Relaxed crystal structures

Fe5Sb4 (Imm2), relaxed in r2SCAN:
{"group": "Imm2", "cell": {"a": 4.17, "b": 10.228, "c": 7.337}, "sites": [["Fe", "2a", 0, 0, 0], ["Fe", "4d", 0, 0.1283, 0.3369], ["Fe", "4d", 0, 0.3799, 0.3533], ["Sb", "2a", 0, 0, 0.6521], ["Sb", "2b", 0, 0.5, 0.7082], ["Sb", "4d", 0, 0.2605, 0.0136]]}

FeSnSb (Fmmm), relaxed in r2SCAN:
{"group": "Fmmm", "cell": {"a": 9.637, "b": 9.222, "c": 5.406}, "sites": [["Fe", "8f", 0.25, 0.25, 0.25], ["Sb", "8g", 0.1599, 0, 0], ["Sn", "8h", 0, 0.3395, 0]]}

MnFeSb (P4/nmm), relaxed in r2SCAN:
{"group": "P4/nmm", "origin": 1, "cell": {"a": 4.004, "c": 6.569}, "sites": [["Fe", "2a", 0, 0, 0], ["Mn", "2c", 0, 0.5, 0.2991], ["Sb", "2c", 0, 0.5, 0.7246]]}

FePdSb (P4/nmm), relaxed in r2SCAN:
{"group": "P4/nmm", "origin": 1, "cell": {"a": 3.928, "c": 6.669}, "sites": [["Fe", "2a", 0, 0, 0], ["Pd", "2c", 0, 0.5, 0.2836], ["Sb", "2c", 0, 0.5, 0.6988]]}

Fe2PdCuSb2 (Pmma), relaxed in r2SCAN:
{"group": "Pmma", "cell": {"a": 5.474, "b": 5.566, "c": 6.502}, "sites": [["Fe", "4g", 0, 0.2702, 0], ["Pd", "2e", 0.25, 0, 0.2888], ["Cu", "2f", 0.25, 0.5, 0.7218], ["Sb", "2e", 0.25, 0, 0.7129], ["Sb", "2f", 0.25, 0.5, 0.3129]]}

Fe2PdCuSb2 (P4mm), relaxed in r2SCAN:
{"group": "P4mm", "cell": {"a": 3.894, "c": 6.539}, "sites": [["Fe", "2c", 0.5, 0, 0], ["Pd", "1a", 0, 0, 0.2906], ["Sb", "1b", 0.5, 0.5, 0.313], ["Cu", "1b", 0.5, 0.5, 0.7286], ["Sb", "1a", 0, 0, 0.7075]]}

Fe3Pd2CuSb3 (Cmme), relaxed in r2SCAN:
{"group": "Cmme", "cell": {"a": 5.505, "b": 16.585, "c": 6.59}, "sites": [["Fe", "4a", 0.25, 0, 0], ["Fe", "8j", 0.25, 0.1709, 0], ["Cu", "4g", 0, 0.25, 0.274], ["Pd", "8m", 0, 0.5841, 0.289], ["Sb", "4g", 0, 0.25, 0.6882], ["Sb", "8m", 0, 0.5834, 0.7052]]}

Fe3Pd2CuSb3 (Cm), relaxed in r2SCAN:
{"group": "Cm", "cell": {"a": 7.5, "b": 4.2, "c": 10.676, "beta": 90.42}, "sites": [["Fe", "2a", 0, 0, 0], ["Fe", "2a", 0.3115, 0, 0.6625], ["Fe", "2a", 0.6557, 0, 0.3228], ["Pd", "2a", 0.3284, 0, 0.913], ["Pd", "2a", 0.6363, 0, 0.5698], ["Cu", "2a", 0.9856, 0, 0.2418], ["Sb", "2a", 0.3127, 0, 0.1636], ["Sb", "2a", 0.6552, 0, 0.8183], ["Sb", "2a", 0.9655, 0, 0.4827]]}

Fe3Pd2CuSb3 (Pm), relaxed in r2SCAN:
{"group": "Pm", "cell": {"a": 7.357, "b": 5.448, "c": 7.602, "beta": 99.79}, "sites": [["Fe", "2c", 0, 0.2387, 0], ["Fe", "2c", 0.1862, 0.259, 0.5694], ["Fe", "2c", 0.5868, 0.2481, 0.2873], ["Pd", "1a", 0.5112, 0, 0.59], ["Pd", "1a", 0.9154, 0, 0.3169], ["Pd", "1b", 0.263, 0.5, 0.2571], ["Pd", "1b", 0.6689, 0.5, 0.9777], ["Cu", "1a", 0.2688, 0, 0.854], ["Cu", "1b", 0.9163, 0.5, 0.7149], ["Sb", "1a", 0.2614, 0, 0.244], ["Sb", "1a", 0.6595, 0, 0.9917], ["Sb", "1a", 0.8952, 0, 0.6695], ["Sb", "1b", 0.2869, 0.5, 0.9033], ["Sb", "1b", 0.5291, 0.5, 0.5905], ["Sb", "1b", 0.9108, 0.5, 0.3209]]}
